Relaxed structures from a DFT study of interstitial H next to interstitial H in HfO2 (Pca21)

They can include metastable forms, forms that only their symmetry keeps from distorting, and reference structures, such as a clean host or a free molecule. Many lattices were held, and may come from another functional. Learned potentials proposed many of the starting structures, and made any amorphous part.

A supercell with the defect (2 H, 48 Hf and 96 O atoms, charge +1, net moment 1 μB), relaxed in HSE06:
146
Lattice="-5.2461 -10.0602 5.0588 -5.2461 5.0301 -10.1176 5.2461 -5.0301 -10.1176" pbc="T T T"
Hf -0.163 -1.162 -17.7
O -1.41 -4.833 -16.45
O -1.408 0.195 -16.447
O -0.706 -2.143 -15.89
Hf -2.478 -6.193 -15.185
Hf 0.179 -3.818 -15.216
Hf -2.459 -1.162 -15.175
O -1.274 -4.743 -13.957
O -3.857 -5.216 -13.905
O -3.843 -0.186 -13.915
O -1.214 0.201 -13.922
O -4.534 -7.889 -13.358
O -4.552 -2.856 -13.37
O 0.691 -2.868 -13.362
O -1.909 -7.142 -13.311
O -1.939 -2.135 -13.346
Hf -2.806 -8.874 -12.652
Hf -0.236 -5.995 -12.742
Hf -5.432 -6.199 -12.642
Hf 2.444 -3.85 -12.635
Hf -2.838 -3.816 -12.639
Hf -0.176 -1.16 -12.647
Hf -2.798 1.171 -12.642
O -4.024 -10.225 -11.387
O -1.414 -9.884 -11.365
O -4.048 -5.208 -11.37
O 1.168 -5.24 -11.369
O -1.427 -4.848 -11.398
O 3.824 -4.847 -11.38
O -4.012 -0.194 -11.381
O -1.397 0.201 -11.386
O -3.272 -7.877 -10.829
O -5.94 -7.2 -10.828
O -0.617 -7.15 -10.777
O -3.33 -2.862 -10.819
O 1.917 -2.869 -10.828
O -5.935 -2.179 -10.84
O -0.707 -2.161 -10.837
O -3.322 2.168 -10.826
H 0.122 -6.629 -10.417
Hf 0.249 -9.067 -10.154
Hf -2.45 -11.236 -10.101
Hf -5.071 -8.885 -10.113
Hf -2.525 -6.161 -10.079
Hf 2.83 -6.215 -10.094
Hf -5.09 -3.856 -10.098
Hf 0.172 -3.813 -10.084
Hf -2.448 -1.161 -10.118
Hf -5.058 1.166 -10.102
O -3.842 -10.249 -8.852
O -1.214 -9.896 -8.85
O 1.405 -5.231 -8.859
O -6.474 -4.852 -8.854
O -1.214 -4.855 -8.863
O 4.034 -4.845 -8.856
O -3.83 -0.185 -8.851
O -1.215 0.198 -8.854
O -3.85 -5.204 -8.844
O -6.454 0.176 -8.849
O -1.927 -12.242 -8.292
O -4.533 -7.885 -8.318
O 0.705 -7.89 -8.339
O -7.171 -7.201 -8.301
O -1.933 -7.189 -8.304
O 3.347 -7.2 -8.299
O -4.548 -2.866 -8.28
O 0.704 -2.857 -8.3
O -7.153 -2.188 -8.264
O -1.914 -2.171 -8.311
O -4.531 2.174 -8.295
Hf -0.18 -11.246 -7.569
Hf -2.788 -8.887 -7.585
Hf 2.438 -8.877 -7.59
Hf -5.435 -6.224 -7.587
Hf -0.179 -6.229 -7.566
Hf -8.065 -3.873 -7.59
Hf 2.446 -3.862 -7.579
Hf -2.79 -3.842 -7.572
Hf -5.416 -1.166 -7.566
Hf -0.177 -1.16 -7.581
Hf -2.781 1.184 -7.592
O 1.214 -10.25 -6.318
O -4.027 -10.247 -6.322
O -1.406 -9.872 -6.322
O -9.287 -5.222 -6.324
O -4.033 -5.232 -6.336
O 1.209 -5.218 -6.324
O -6.654 -4.835 -6.33
O -1.417 -4.84 -6.316
O -4.02 -0.177 -6.327
O -1.405 0.191 -6.326
O -0.712 -12.229 -5.762
O -3.327 -7.888 -5.777
O 1.908 -7.883 -5.784
O -5.951 -7.187 -5.772
O -0.717 -7.2 -5.767
O -8.573 -2.866 -5.764
O -3.352 -2.858 -5.77
O 1.914 -2.868 -5.772
O -0.724 -2.172 -5.775
O -3.327 2.18 -5.784
O -5.956 -2.143 -5.739
Hf 0.171 -13.917 -5.055
Hf 0.162 -8.891 -5.055
Hf -5.1 -3.882 -5.136
Hf 0.166 -3.857 -5.053
Hf -2.448 -1.176 -5.058
Hf -2.456 -11.225 -5.046
Hf -5.063 -8.876 -5.048
Hf -7.701 -6.207 -5.048
Hf -2.46 -6.198 -5.038
O -3.846 -10.242 -3.79
O -1.228 -9.867 -3.794
O -9.086 -5.217 -3.796
O -3.852 -5.145 -3.793
O -1.212 -4.852 -3.79
O -6.464 -4.788 -3.799
O -3.883 -0.182 -3.806
O -1.242 0.175 -3.793
O -4.609 -2.775 -3.261
O -1.921 -12.232 -3.241
O -4.527 -7.864 -3.242
O -7.15 -7.175 -3.246
O -1.925 -7.187 -3.228
O 0.69 -2.869 -3.237
O -1.96 -2.187 -3.239
Hf -2.802 -8.881 -2.509
Hf -5.407 -6.163 -2.519
Hf -0.164 -6.192 -2.529
Hf -2.75 -3.896 -2.454
H -5.003 -3.42 -2.547
Hf -0.187 -1.183 -2.526
O -4.039 -10.266 -1.267
O -1.406 -9.884 -1.268
O -1.356 -4.841 -1.251
O -3.893 -5.435 -1.21
O -5.942 -7.197 -0.702
O -3.309 -2.896 -0.681
O -0.7 -2.176 -0.714
O -3.287 -7.98 -0.644
Hf -2.459 -11.234 0
Hf -5.075 -8.891 0.01
Hf -2.404 -6.259 0.031
O -3.86 -10.273 1.266
O -3.83 -5.254 1.284
O -4.557 -7.911 1.836
